Relaxed point defects in CuLi3Nb4La8O24 (P-1)

Each is one defect in a periodic cell, named by the atoms that it adds and removes. Nearby atoms may have rearranged, and its site needn't be the most stable one. Unless it was free, the lattice is the bulk crystal's, which may come from another functional.

Nb in place of one O atom (Cu2La16Li6Nb9O47, charge -3), loosely relaxed in r2SCAN:
80
Lattice="-7.8254 8.0908 0.0028 -0.3321 -8.0443 -7.9454 -8.0769 -0.0352 7.9445" pbc="T T T"
La -5.925 -1.867 -6.09
O -4.028 -4.518 -5.956
La -1.969 -5.698 -5.917
O -7.707 -0.308 -5.837
O -6.222 -3.661 -4.464
O -3.902 -2.114 -4.521
O -7.582 2.056 -4.361
O -9.957 0.592 -4.312
Li -4.437 -7.915 -3.958
Nb -4.328 -3.991 -4.026
Li -8.233 -3.925 -3.953
Li -4.098 -0.019 -3.974
Nb -8.015 0.124 -3.893
O -2.355 -4.359 -3.7
O -4.645 -5.933 -3.544
O -6.133 -0.23 -3.457
O -8.499 -1.746 -3.435
O -4.567 -3.407 -2.156
La -6.537 -6.389 -2.115
La -2.258 -2.254 -2.107
La -10.303 1.937 -2.057
La -10.482 -2.419 -2.046
O -8.283 0.727 -1.999
La -6.19 2.02 -1.997
O -7.695 -4.252 -1.95
La -6.479 -2.054 -1.93
O -11.52 -0.22 -1.949
O -7.715 3.747 -1.878
O -3.629 -0.369 -1.815
O -10.282 3.788 -0.606
Li -4.604 -4.204 -0.477
O -14.034 -0.505 -0.509
O -12.592 1.928 -0.452
O -8.694 -2.112 -0.431
O -4.535 1.92 -0.352
O -10.201 -4.431 -0.343
O -6.104 -0.423 -0.292
O -8.412 6.073 -0.348
Nb -8.229 -4.03 -0.06
Cu -15.947 0.026 -0.069
Nb -12.108 0.017 -0.041
Cu -8.186 0.054 -0.009
Nb -4.153 -0.074 0.076
Nb -8.324 4.071 0.16
O -6.308 -3.556 0.33
O -11.831 -1.945 0.346
O -7.931 -5.961 0.354
O -2.229 0.675 0.45
O -6.146 4.424 0.417
O -3.738 -2.046 0.517
O -10.266 0.374 0.561
O -7.843 2.181 0.583
Nb -10.711 4.334 1.506
O -8.647 -3.75 1.91
O -12.769 0.239 1.852
La -13.935 2.257 1.95
La -5.852 2.31 1.878
La -9.591 6.872 1.859
La -10.04 -1.8 1.966
O -4.558 0.214 2.017
La -5.853 -1.954 2.106
O -7.867 -0.608 2.069
O -8.655 4.527 2.171
La -9.537 1.928 2.473
O -11.223 5.683 3.322
O -10.161 -0.041 3.723
O -7.343 1.866 3.66
O -13.919 4.346 3.682
Nb -11.911 3.835 3.852
Nb -8.084 -0.116 3.995
Li -16.004 4.047 3.965
O -12.366 1.953 4.309
O -8.499 -2.096 4.403
O -6.083 -0.568 4.385
O -9.961 3.419 4.599
O -8.389 0.491 5.891
O -12.247 4.492 5.913
La -14.304 5.688 5.968
La -10.396 1.743 6.133
Li -11.999 4.004 7.922

Nb in place of one O atom (Cu2La16Li6Nb9O47, charge +2, atomic moments summing to 0.8 μB), loosely relaxed in r2SCAN:
80
Lattice="-7.8254 8.0908 0.0028 -0.3321 -8.0443 -7.9454 -8.0769 -0.0352 7.9445" pbc="T T T"
La -1.966 -5.867 -5.884
La -6 -1.764 -5.944
O -3.93 -4.541 -5.838
O -7.899 -0.344 -5.816
O -6.104 -3.55 -4.367
O -3.732 -2.041 -4.418
O -10.101 0.505 -4.2
O -7.743 2.019 -4.245
Nb -4.181 -3.924 -3.954
Li -12.091 -0.036 -3.952
Li -8.104 -4.05 -3.931
Nb -8.179 0.068 -3.882
Li -8.025 4.08 -3.918
O -2.29 -4.4 -3.561
O -6.212 -0.259 -3.573
O -8.594 -1.865 -3.509
O -4.76 -5.72 -3.24
O -4.366 -3.246 -2.009
La -10.509 -2.316 -2.018
La -2.254 -2.12 -1.973
La -6.459 -2.002 -1.986
La -10.353 1.886 -1.964
La -6.181 1.876 -2.009
La -6.596 -6.745 -1.927
O -11.745 -0.145 -1.908
O -8.306 0.57 -1.947
O -7.532 3.876 -1.89
O -7.289 -4.375 -1.83
O -3.605 -0.201 -1.805
Li -5.399 -4.574 -1.412
O -10.062 -4.521 -0.501
O -8.505 -2.228 -0.468
O -14.042 -0.506 -0.419
O -4.413 1.94 -0.282
O -12.493 2.09 -0.256
O -5.964 -0.502 -0.245
O -8.468 5.986 -0.199
Nb -8.214 -4.15 -0.083
O -10.007 3.596 -0.103
Cu -0.216 -0.008 0.005
Cu -8.09 0.05 0.027
Li -3.917 3.997 -0.003
Nb -12.105 -0.024 0.065
Nb -4.078 0.055 0.129
Nb -7.849 4.137 0.064
O -7.873 -6.081 0.333
O -11.731 -1.941 0.304
O -5.949 4.527 0.324
O -10.248 0.459 0.422
O -7.539 2.181 0.402
O -6.059 -3.731 0.521
O -3.747 -2.015 0.568
O -2.194 0.291 0.667
Nb -11.862 4.065 0.653
O -8.616 -3.861 1.865
O -12.731 0.177 1.923
La -9.988 -1.902 1.959
O -8.023 -0.465 2.046
O -8.194 4.316 2.01
La -6.015 -1.744 2.105
O -4.663 0.31 2.059
La -14.07 2.126 2.126
La -9.52 2.147 2.056
La -5.809 2.339 2.083
La -9.673 6.265 2.127
O -10.113 0.416 3.645
Nb -11.905 4.018 3.559
O -13.876 4.47 3.622
O -7.586 1.816 3.658
O -11.5 6.011 3.713
Li -12.162 0.004 3.869
Nb -8.252 -0.095 4.035
O -10.03 3.555 4.144
O -8.696 -2.006 4.247
O -12.517 2.116 4.231
O -6.291 -0.544 4.402
La -10.551 1.917 5.787
O -8.561 0.374 5.934
O -12.071 4.315 5.922
La -13.911 5.659 5.871

Nb in place of one O atom (Cu2La16Li6Nb9O47, charge +4, atomic moments summing to 0.9 μB), loosely relaxed in r2SCAN:
80
Lattice="-7.8254 8.0908 0.0028 -0.3321 -8.0443 -7.9454 -8.0769 -0.0352 7.9445" pbc="T T T"
Cu -7.948 -0.152 -7.885
O -3.974 -4.611 -5.915
O -8.076 -0.573 -5.922
La -1.893 -5.996 -5.822
La -5.96 -1.856 -5.781
O -7.639 1.828 -4.365
O -6.12 -3.7 -4.292
O -3.765 -2.177 -4.314
O -10.087 0.34 -4.247
Li -0.299 -4.158 -3.997
Nb -8.164 -0.084 -3.953
Li -12.144 -0.002 -3.982
Nb -4.196 -4.1 -3.88
O -2.283 -4.571 -3.659
O -8.558 -2.028 -3.582
O -6.228 -0.502 -3.609
O -4.717 -6.001 -3.513
La -6.472 -6.485 -1.957
O -4.376 -3.59 -1.987
La -6.451 -2.282 -2.007
La -10.361 -2.174 -2.003
O -8.409 0.389 -2.033
La -6.231 1.679 -2.028
La -10.339 1.783 -1.998
O -7.511 3.661 -1.974
O -7.8 -4.495 -1.913
La -2.348 -2.194 -1.927
O -3.347 -0.067 -1.886
O -11.68 -0.205 -1.844
O -10.256 -4.236 -0.577
O -5.859 -0.349 -0.582
Li -13.256 -2.337 -0.499
O -8.489 -2.16 -0.457
O -14.021 -0.661 -0.455
O -8.254 5.828 -0.428
O -9.874 3.504 -0.278
O -12.575 1.895 -0.235
Nb -8.2 -4.077 0.005
Cu -8.158 -0.053 0.013
Nb -4.05 0.141 -0.038
Nb -3.788 3.572 0.011
Li -12.076 3.9 -0.02
Nb -7.963 3.89 -0.049
Nb -12.163 0.01 0.1
O -2.807 1.663 0.1
O -7.503 1.994 0.298
O -7.998 -6.055 0.397
O -6.318 -3.685 0.397
O -3.503 -1.739 0.374
O -5.78 4.291 0.388
O -11.828 -2.057 0.461
O -10.266 0.309 0.514
O -8.814 -3.916 1.892
O -4.508 0.3 1.888
O -8.259 4.119 1.928
La -10.057 -1.899 2.046
La -5.728 -1.844 1.978
O -7.832 -0.611 1.967
O -12.767 0.194 1.98
La -9.894 2.196 1.999
La -13.934 2.294 2.01
La -5.937 2.218 2.133
O -11.787 3.66 2.065
La -9.706 5.98 2.132
O -10.046 0.33 3.536
O -13.945 4.471 3.595
O -7.787 1.863 3.669
O -11.544 5.957 3.652
Nb -8.115 -0.075 3.815
Li -12.08 0.036 3.959
Li -7.933 3.939 4.027
Nb -12.029 4.01 4.038
O -6.183 -0.473 4.164
O -8.678 -2.022 4.285
O -12.491 2.12 4.317
O -10.081 3.685 4.281
La -14.577 5.811 5.632
La -9.922 1.814 5.798
O -8.213 0.188 5.893
O -12.327 4.515 6.039

Nb in place of one O atom (Cu2La16Li6Nb9O47, charge +6, atomic moments summing to 0.9 μB), loosely relaxed in r2SCAN:
80
Lattice="-7.8254 8.0908 0.0028 -0.3321 -8.0443 -7.9454 -8.0769 -0.0352 7.9445" pbc="T T T"
Li -4.278 -3.979 -7.888
Cu -8.122 -0.027 -7.85
La -1.934 -5.872 -5.895
O -3.864 -4.394 -5.874
La -5.887 -1.69 -5.882
O -7.894 -0.421 -5.821
O -6.04 -3.49 -4.286
O -3.688 -1.98 -4.324
O -10.091 0.431 -4.273
O -7.728 1.993 -4.273
Nb -4.092 -3.882 -4.028
Li -4.349 -7.701 -3.942
Li -8.208 -3.933 -3.895
Nb -8.142 0.05 -3.895
Li -8.08 3.987 -3.835
O -2.235 -4.362 -3.595
O -6.194 -0.271 -3.578
O -8.577 -1.874 -3.49
O -4.732 -5.743 -3.412
La -2.167 -2.068 -1.988
La -6.416 -2.006 -2.01
O -8.36 0.489 -1.951
La -10.33 1.88 -2.007
La -6.634 -6.74 -1.908
Li -5.424 -4.673 -1.931
O -4.293 -3.332 -1.889
La -10.341 -2.191 -1.852
O -11.744 -0.163 -1.937
O -7.335 -4.367 -1.845
La -6.292 1.73 -1.758
O -7.534 3.838 -1.83
O -3.574 -0.214 -1.744
O -10.068 -4.417 -0.433
O -8.43 -2.179 -0.374
O -14.055 -0.456 -0.375
O -12.559 2.156 -0.444
O -5.956 -0.413 -0.293
O -4.389 1.974 -0.205
O -10.047 3.662 -0.211
O -8.431 5.982 -0.163
Nb -8.181 -4.134 -0.087
Nb -12.102 0.048 0.044
Cu -8.368 -0.04 0.024
Nb -7.814 4.119 0.121
Nb -4.079 0.099 0.19
Nb -11.914 4.151 0.176
O -7.862 -6.066 0.34
O -10.285 0.689 0.297
O -11.686 -1.829 0.395
O -5.964 4.528 0.44
O -6.073 -3.663 0.474
O -7.573 2.182 0.485
O -2.152 0.364 0.585
O -3.782 -1.983 0.69
O -8.451 -3.895 1.899
O -12.69 0.37 1.914
La -9.961 -2.058 2.028
La -6.164 -1.711 1.972
O -8.153 -0.407 2.018
O -8.375 4.285 2.034
La -9.58 6.315 2.022
O -4.644 0.261 2.098
La -9.648 2.182 2.07
La -14.061 2.254 2.088
O -11.727 3.572 2.149
La -5.821 2.36 2.191
O -7.657 1.87 3.705
O -13.695 4.691 3.663
O -10.114 0.537 3.797
Li -12.123 0.014 4.019
Nb -8.244 -0.046 3.974
O -8.61 -1.999 4.235
Nb -12.027 3.82 4.156
O -6.272 -0.459 4.323
O -10.102 3.846 4.387
O -12.513 2.068 4.556
O -12.156 4.672 5.911
La -14.19 5.836 5.897
O -8.493 0.205 5.972
La -10.295 1.729 6.051

Nb in place of one Li atom (Cu2La16Li5Nb9O48, charge +4), loosely relaxed in r2SCAN:
80
Lattice="-7.8254 8.0908 0.0028 -0.3321 -8.0443 -7.9454 -8.0769 -0.0352 7.9445" pbc="T T T"
La -5.983 -1.937 -6.077
La -2.041 -5.779 -5.947
O -4.023 -4.436 -5.867
O -7.855 -0.504 -5.868
O -7.626 1.937 -4.38
O -6.163 -3.602 -4.329
O -3.795 -1.938 -4.336
O -10.041 0.444 -4.349
Nb -4.081 0.024 -3.974
Nb -8.177 0.073 -3.991
Nb -4.289 -4.123 -3.912
O -2.335 -4.389 -3.597
O -6.041 -0.314 -3.564
O -4.702 -5.96 -3.536
O -8.531 -1.855 -3.501
O -4.464 -3.474 -2.053
O -8.315 0.563 -2.05
La -10.358 -2.291 -1.968
La -6.476 -2.192 -1.996
O -3.557 -0.222 -2.04
La -10.298 1.874 -1.957
O -7.561 3.842 -1.954
La -6.552 -6.318 -1.924
O -7.832 -4.3 -1.934
La -2.27 -2.343 -1.946
O -11.64 -0.249 -1.933
La -6.249 1.872 -1.929
O -5.948 -0.396 -0.459
O -8.615 -2.102 -0.352
O -14.096 -0.461 -0.407
O -4.38 1.945 -0.406
O -9.932 3.626 -0.383
O -10.215 -4.391 -0.318
O -12.575 1.906 -0.343
O -8.333 5.994 -0.33
Nb -12.159 -0.028 -0.073
Nb -8.234 -4.039 -0.002
Li -4.205 -4.041 -0.004
Cu -8.116 0.006 -0.003
Li -3.914 4.043 -0.003
Nb -8.004 4.055 -0.004
Nb -4.077 0.036 0.069
O -7.903 -5.98 0.326
O -3.662 -1.897 0.338
O -7.621 2.116 0.348
O -6.022 4.399 0.313
O -6.304 -3.617 0.378
O -11.859 -1.936 0.4
O -2.142 0.474 0.404
O -10.29 0.405 0.458
O -8.675 -3.831 1.949
La -9.991 -1.862 1.918
O -4.596 0.259 1.929
La -13.962 2.354 1.948
O -8.405 4.312 1.929
La -9.686 6.331 1.914
La -5.937 -1.861 1.95
O -7.924 -0.551 2.047
O -12.681 0.229 2.038
La -9.762 2.201 1.995
La -5.875 2.303 1.969
O -11.772 3.481 2.048
O -7.706 1.867 3.497
O -11.534 5.97 3.532
O -10.198 0.322 3.561
O -13.901 4.402 3.592
Nb -11.948 4.133 3.904
Li -8.244 -4.057 3.968
Nb -8.059 -0.06 3.988
Li -4.04 -0.018 3.969
Li -7.951 4.028 3.97
O -6.196 -0.435 4.344
O -12.442 1.947 4.334
O -10.074 3.613 4.326
O -8.61 -1.925 4.375
O -8.382 0.517 5.864
O -12.213 4.446 5.86
La -14.197 5.789 5.948
La -10.255 1.946 6.07
Cu -8.076 -0.032 7.941

Nb in place of one Li atom (Cu2La16Li5Nb9O48, charge +3, atomic moments summing to 0.9 μB), loosely relaxed in r2SCAN:
80
Lattice="-7.8254 8.0908 0.0028 -0.3321 -8.0443 -7.9454 -8.0769 -0.0352 7.9445" pbc="T T T"
La -5.987 -1.891 -6.05
La -2.034 -5.802 -5.934
O -4.006 -4.43 -5.874
O -7.903 -0.52 -5.885
O -10.043 0.444 -4.352
O -7.637 1.937 -4.38
O -6.154 -3.585 -4.334
O -3.761 -1.947 -4.32
Li -0.167 -4.022 -3.976
Nb -4.08 0.023 -3.974
Nb -8.155 0.055 -3.979
Nb -4.282 -4.111 -3.925
O -4.705 -5.95 -3.563
O -2.331 -4.389 -3.596
O -6.119 -0.34 -3.609
O -8.549 -1.863 -3.485
O -4.463 -3.478 -2.056
La -2.268 -2.351 -1.95
La -10.384 -2.284 -1.957
La -6.477 -2.192 -1.995
O -3.536 -0.238 -1.974
O -8.337 0.577 -2.038
La -10.316 1.866 -1.968
La -6.529 -6.345 -1.939
O -7.803 -4.312 -1.937
O -11.635 -0.241 -1.932
La -6.253 1.862 -1.921
O -7.542 3.845 -1.946
O -5.963 -0.404 -0.455
O -8.631 -2.117 -0.357
O -14.091 -0.457 -0.425
O -12.558 1.923 -0.364
O -4.4 1.943 -0.383
O -9.924 3.625 -0.388
O -10.212 -4.42 -0.341
O -8.337 5.998 -0.338
Nb -8.244 -4.054 -0.014
Li -4.205 -4.04 -0.004
Nb -12.163 -0.011 -0.049
Cu -8.115 0.006 -0.003
Nb -4.073 0.022 0.045
Nb -7.995 4.066 0.009
O -7.899 -5.986 0.334
O -6.026 4.431 0.335
O -6.313 -3.615 0.383
O -11.839 -1.932 0.378
O -3.68 -1.912 0.359
O -2.146 0.468 0.422
O -7.605 2.129 0.354
O -10.274 0.413 0.452
O -8.694 -3.834 1.942
La -9.985 -1.852 1.915
O -4.602 0.25 1.928
La -13.967 2.364 1.947
O -8.434 4.322 1.934
La -9.706 6.356 1.933
La -5.924 -1.856 1.963
O -7.902 -0.565 2.034
O -12.701 0.249 1.97
La -9.76 2.202 1.989
La -5.85 2.296 1.955
O -11.773 3.488 2.05
O -7.687 1.874 3.482
O -10.118 0.351 3.605
O -13.906 4.399 3.591
O -11.53 5.96 3.559
Nb -11.956 4.12 3.918
Nb -8.082 -0.044 3.976
Li -4.04 -0.018 3.969
Li -7.952 4.028 3.97
O -6.194 -0.433 4.348
O -12.475 1.957 4.316
O -10.083 3.596 4.33
O -8.6 -1.927 4.375
O -8.334 0.532 5.882
O -12.23 4.441 5.868
La -14.204 5.814 5.929
La -10.249 1.901 6.047
Cu -8.076 -0.034 7.942
Li -11.991 4.01 7.942

Nb in place of one Cu atom (CuLa16Li6Nb9O48, charge +4), loosely relaxed in r2SCAN:
80
Lattice="-7.8254 8.0908 0.0028 -0.3321 -8.0443 -7.9454 -8.0769 -0.0352 7.9445" pbc="T T T"
O -7.92 -0.466 -6.007
La -2.091 -5.801 -5.868
O -4.03 -4.441 -5.913
La -5.86 -1.86 -5.909
O -3.76 -2.077 -4.352
O -10.065 0.403 -4.366
O -7.677 1.92 -4.4
O -6.158 -3.625 -4.279
Li -8.283 -4.014 -3.971
Nb -4.218 -3.992 -3.966
Li -0.165 -4.021 -3.972
Li -4.08 0.024 -3.971
Nb -8.168 0.049 -3.897
O -4.627 -5.954 -3.635
O -2.289 -4.416 -3.625
O -8.644 -1.884 -3.578
O -6.248 -0.413 -3.61
La -6.392 -6.213 -2.118
La -6.451 -2.244 -2.054
O -4.453 -3.566 -2.036
La -10.481 -2.25 -1.977
La -2.287 -2.302 -1.98
O -8.386 0.572 -2.033
La -6.177 1.828 -2.017
La -10.396 1.925 -2.001
O -7.779 -4.315 -1.905
O -11.747 -0.225 -1.887
O -3.472 -0.247 -1.918
O -7.466 3.853 -1.926
O -5.97 -0.427 -0.463
O -10.198 -4.476 -0.39
O -8.65 -2.118 -0.364
O -14.294 -0.347 -0.367
O -12.555 1.95 -0.368
O -4.341 1.91 -0.39
O -9.868 3.708 -0.437
O -8.231 6.148 -0.389
Nb -4.133 -0.046 -0.057
Li -12.319 -4.033 0.001
Nb -8.308 -3.986 -0.008
Li -4.204 -4.039 0
Cu -8.118 0.007 -0.003
Nb -0.003 0.002 0.001
Nb -7.925 3.999 0.013
Nb -12.099 0.061 0.059
O -8.003 -6.135 0.398
O -6.366 -3.698 0.441
O -11.894 -1.895 0.393
O -3.681 -1.937 0.375
O -1.943 0.361 0.379
O -7.583 2.132 0.37
O -6.034 4.49 0.391
O -10.263 0.44 0.467
O -8.771 -3.838 1.93
O -4.489 0.235 1.89
O -12.758 0.261 1.923
O -8.456 4.327 1.911
La -5.844 -1.916 1.999
La -10.062 -1.815 2.017
O -7.848 -0.558 2.035
La -13.945 2.319 1.989
La -5.751 2.264 1.986
O -11.779 3.581 2.04
La -9.783 2.254 2.06
La -9.833 6.235 2.113
O -9.984 0.429 3.617
O -7.586 1.897 3.587
O -13.945 4.431 3.63
O -11.605 5.966 3.634
Nb -8.064 -0.036 3.896
Li -4.037 -0.018 3.972
Nb -12.019 4.005 3.971
O -10.077 3.641 4.282
O -8.555 -1.905 4.406
O -6.17 -0.388 4.376
O -12.473 2.09 4.358
La -10.372 1.872 5.911
O -12.201 4.456 5.917
La -14.141 5.812 5.872
O -8.308 0.482 6.016

Nb in place of one Cu atom (CuLa16Li6Nb9O48, charge +3, atomic moments summing to 0.9 μB), loosely relaxed in r2SCAN:
80
Lattice="-7.8254 8.0908 0.0028 -0.3321 -8.0443 -7.9454 -8.0769 -0.0352 7.9445" pbc="T T T"
Nb -0.332 -8.043 -7.944
La -2.085 -5.801 -5.876
O -4.032 -4.452 -5.906
La -5.861 -1.852 -5.922
O -7.909 -0.477 -5.938
O -3.758 -2.083 -4.361
O -7.664 1.936 -4.383
O -6.162 -3.616 -4.286
O -10.064 0.427 -4.341
Li -4.37 -8.061 -3.972
Li -8.283 -4.015 -3.97
Nb -4.231 -3.993 -3.954
Li -4.079 0.024 -3.971
Li -7.99 4.069 -3.969
Nb -8.153 0.037 -3.925
O -4.65 -5.946 -3.616
O -2.299 -4.427 -3.62
O -8.649 -1.887 -3.555
O -6.237 -0.412 -3.592
La -6.437 -6.223 -2.087
O -4.46 -3.546 -2.032
La -10.463 -2.257 -1.964
La -2.282 -2.298 -1.981
La -6.474 -2.23 -2.039
O -8.377 0.574 -2.035
La -6.198 1.823 -2.007
La -10.384 1.897 -2.007
O -7.771 -4.284 -1.925
O -11.754 -0.237 -1.892
O -3.474 -0.248 -1.916
O -7.455 3.841 -1.938
O -10.203 -4.465 -0.389
O -8.648 -2.121 -0.369
O -14.291 -0.385 -0.359
O -5.959 -0.433 -0.441
O -12.571 1.946 -0.374
O -4.348 1.911 -0.392
O -9.872 3.691 -0.447
O -8.264 6.073 -0.349
Li -12.32 -4.032 0.002
Nb -8.295 -4.017 0.001
Li -4.204 -4.038 0.001
Cu -8.118 0.006 0
Nb -4.118 -0.042 -0.048
Nb -7.938 4.029 0.005
Nb -12.115 0.058 0.051
O -7.97 -6.06 0.353
O -11.886 -1.896 0.396
O -3.662 -1.931 0.379
O -10.274 0.445 0.446
O -1.943 0.398 0.364
O -7.586 2.134 0.373
O -6.031 4.479 0.392
O -6.362 -3.676 0.452
O -8.778 -3.827 1.943
O -12.759 0.261 1.921
O -4.479 0.25 1.896
O -8.462 4.297 1.93
La -5.851 -1.884 2.014
La -10.034 -1.81 2.014
O -7.856 -0.561 2.039
La -9.758 2.243 2.043
La -13.95 2.311 1.982
La -5.772 2.27 1.967
O -11.772 3.56 2.037
La -9.793 6.239 2.092
O -9.996 0.427 3.597
O -7.584 1.9 3.562
O -13.934 4.439 3.624
O -11.583 5.96 3.619
Nb -8.08 -0.025 3.929
Nb -12.003 4.007 3.958
O -6.17 -0.412 4.347
O -10.072 3.629 4.29
O -8.568 -1.923 4.387
O -12.476 2.097 4.365
O -8.324 0.492 5.942
La -10.376 1.865 5.927
O -12.201 4.466 5.91
La -14.147 5.815 5.879
